Relaxed structures: Fm-3m Ca(100) on I-42m Cu2HgGeS4(001)

2 cells of Ca(100) on 1 of Cu2HgGeS4(001), with [010] along [100]; the film is strained by −1.1% and −1.1% in the plane and +1.3% along its normal. The learned potential PET-MAD placed the film on the substrate, for up to three pairs of terminations. DFT then relaxed up to 6 Å on each side of the interface, with the rest of the substrate held and the rest of the film rigid, and the same atoms of each slab alone.

The interface (Ca10Cu10Ge5Hg5S20), relaxed in r2SCAN+rVV10:
50
Lattice="5.4911 0 0 0 5.4911 0 0 0 50.4" pbc="T T F"
Cu 0.001 2.759 6.921
S 3.838 1.435 7.052
S 1.667 4.066 7.052
Hg 5.489 0 8.387
Ge 2.746 2.746 8.516
S 1.494 1.497 9.909
S 4.003 3.991 9.91
Cu 0.002 2.743 11.096
Cu 2.748 5.487 11.084
S 4.255 1.236 12.285
S 1.236 4.255 12.285
Ge 0 0 13.7
Hg 2.746 2.746 13.7
S 1.236 1.236 15.115
S 4.255 4.255 15.115
Cu 2.746 0 16.31
Cu 0 2.746 16.31
S 3.981 1.51 17.505
S 1.51 3.981 17.505
Hg 0 0 18.92
Ge 2.746 2.746 18.92
S 1.51 1.51 20.335
S 3.981 3.981 20.335
Cu 2.746 0 21.53
Cu 0 2.746 21.53
S 4.255 1.236 22.725
S 1.236 4.255 22.725
Ge 0 0 24.14
Hg 2.746 2.746 24.14
S 1.236 1.236 25.555
S 4.255 4.255 25.555
Cu 2.714 0.038 26.775
Cu 5.448 2.723 26.838
S 1.611 3.91 27.938
S 4.116 1.289 27.995
Ge 3.591 3.212 28.977
Hg 0.951 0.936 29.563
Cu 1.322 3.649 30.155
Ca 4.064 3.9 31.934
S 1.31 3.872 32.4
Ca 1.345 1.134 32.458
S 4.079 1.142 32.6
Ca 1.325 3.878 35.245
Ca 4.076 1.134 35.305
Ca 1.329 1.134 38.037
Ca 4.074 3.879 38.037
Ca 4.076 1.131 40.846
Ca 1.33 3.877 40.846
Ca 1.333 1.132 43.594
Ca 4.078 3.878 43.594

The strained slab of Fm-3m Ca(100) alone (Ca10), relaxed in r2SCAN+rVV10:
10
Lattice="5.4911 0 0 0 5.4911 0 0 0 25.6" pbc="T T F"
Ca 1.342 1.149 7.258
Ca 4.088 3.894 7.258
Ca 4.084 1.149 9.984
Ca 1.338 3.894 9.984
Ca 1.337 1.151 12.785
Ca 4.082 3.896 12.785
Ca 4.084 1.148 15.594
Ca 1.338 3.894 15.594
Ca 1.341 1.149 18.342
Ca 4.086 3.895 18.342
